Relaxed surfaces of Sc4Si2Ga2YS2Sr (Pmmn)

Miller indices refer to the conventional cell with roughly a = 4.1 Å, b = 3.9 Å, c = 31.5 Å. A slab's termination, or an adsorbate's site, needn't be the most stable one. Unless it was free, the lattice is the bulk crystal's, which may come from another functional.

A (001) slab (4 Ga, 4 S, 8 Sc, 4 Si, 2 Sr and 2 Y atoms), relaxed in r2SCAN:
24
Lattice="3.8542 0 0 0 4.0777 0 0 0 43.9687" pbc="T T F"
Sr 2.891 3.058 7.739
S 0.964 1.019 7.794
S 2.891 3.058 10.606
Y 0.964 1.019 10.72
Sc 2.891 3.058 13.213
Ga 0.964 1.019 13.673
Si 2.891 1.019 15.32
Sc 0.964 3.058 15.896
Sc 2.891 1.019 18.129
Ga 0.964 3.058 18.702
Si 2.891 3.058 20.301
Sc 0.964 1.019 20.887
Sc 2.891 3.058 23.081
Si 0.964 1.019 23.667
Ga 2.891 1.019 25.266
Sc 0.964 3.058 25.84
Sc 2.891 1.019 28.072
Si 0.964 3.058 28.649
Ga 2.891 3.058 30.296
Sc 0.964 1.019 30.755
Y 2.891 3.058 33.249
S 0.964 1.019 33.362
Sr 0.964 1.019 36.229
S 2.891 3.058 36.175

A (001) slab with S2Sr2 beyond the crystal's formula (4 Ga, 6 S, 8 Sc, 4 Si, 4 Sr and 2 Y atoms), relaxed in r2SCAN:
28
Lattice="3.8542 0 0 0 4.0777 0 0 0 50.1708" pbc="T T F"
S 2.891 3.058 7.726
Sr 0.964 1.019 7.828
Sr 2.891 3.058 10.795
S 0.964 1.019 10.909
S 2.891 3.058 13.714
Y 0.964 1.019 13.819
Sc 2.891 3.058 16.313
Ga 0.964 1.019 16.775
Si 2.891 1.019 18.421
Sc 0.964 3.058 18.998
Sc 2.891 1.019 21.23
Ga 0.964 3.058 21.803
Si 2.891 3.058 23.402
Sc 0.964 1.019 23.989
Sc 2.891 3.058 26.182
Si 0.964 1.019 26.768
Ga 2.891 1.019 28.367
Sc 0.964 3.058 28.941
Sc 2.891 1.019 31.173
Si 0.964 3.058 31.75
Ga 2.891 3.058 33.396
Sc 0.964 1.019 33.857
Y 2.891 3.058 36.351
S 0.964 1.019 36.457
S 2.891 3.058 39.261
Sr 0.964 1.019 39.376
Sr 2.891 3.058 42.343
S 0.964 1.019 42.445

A (001) slab with S4Sr2Y2 beyond the crystal's formula (4 Ga, 8 S, 8 Sc, 4 Si, 4 Sr and 4 Y atoms), relaxed in r2SCAN:
32
Lattice="3.8542 0 0 0 4.0777 0 0 0 55.9655" pbc="T T F"
S 0.964 1.019 7.677
Y 2.891 3.058 7.958
S 2.891 3.058 10.646
Sr 0.964 1.019 10.706
Sr 2.891 3.058 13.701
S 0.964 1.019 13.818
S 2.891 3.058 16.614
Y 0.964 1.019 16.714
Sc 2.891 3.058 19.213
Ga 0.964 1.019 19.673
Si 2.891 1.019 21.319
Sc 0.964 3.058 21.895
Sc 2.891 1.019 24.127
Ga 0.964 3.058 24.701
Si 2.891 3.058 26.3
Sc 0.964 1.019 26.886
Sc 2.891 3.058 29.08
Si 0.964 1.019 29.665
Ga 2.891 1.019 31.265
Sc 0.964 3.058 31.839
Sc 2.891 1.019 34.071
Si 0.964 3.058 34.646
Ga 2.891 3.058 36.293
Sc 0.964 1.019 36.752
Y 2.891 3.058 39.251
S 0.964 1.019 39.352
S 2.891 3.058 42.148
Sr 0.964 1.019 42.264
S 0.964 1.019 45.319
Sr 2.891 3.058 45.259
Y 0.964 1.019 48.008
S 2.891 3.058 48.289

A (001) slab with Ga4S2Sc8Si4Y2 beyond the crystal's formula (8 Ga, 6 S, 16 Sc, 8 Si, 2 Sr and 4 Y atoms), relaxed in r2SCAN:
44
Lattice="3.8542 0 0 0 4.0777 0 0 0 69.6816" pbc="T T F"
S 2.891 3.058 7.565
Y 0.964 1.019 7.934
Sc 2.891 3.058 10.264
Ga 0.964 1.019 10.774
Si 2.891 1.019 12.407
Sc 0.964 3.058 12.977
Sc 2.891 1.019 15.214
Ga 0.964 3.058 15.784
Si 2.891 3.058 17.383
Sc 0.964 1.019 17.97
Sc 2.891 3.058 20.162
Si 0.964 1.019 20.749
Ga 2.891 1.019 22.348
Sc 0.964 3.058 22.921
Sc 2.891 1.019 25.153
Si 0.964 3.058 25.729
Ga 2.891 3.058 27.374
Sc 0.964 1.019 27.836
Y 2.891 3.058 30.329
S 0.964 1.019 30.438
S 2.891 3.058 33.227
Sr 0.964 1.019 33.354
Sr 2.891 3.058 36.328
S 0.964 1.019 36.454
S 2.891 3.058 39.243
Y 0.964 1.019 39.353
Sc 2.891 3.058 41.846
Ga 0.964 1.019 42.308
Si 2.891 1.019 43.953
Sc 0.964 3.058 44.529
Sc 2.891 1.019 46.761
Ga 0.964 3.058 47.334
Si 2.891 3.058 48.932
Sc 0.964 1.019 49.519
Sc 2.891 3.058 51.711
Si 0.964 1.019 52.298
Ga 2.891 1.019 53.898
Sc 0.964 3.058 54.467
Sc 2.891 1.019 56.705
Si 0.964 3.058 57.274
Ga 2.891 3.058 58.908
Sc 0.964 1.019 59.418
Y 2.891 3.058 61.748
S 0.964 1.019 62.117
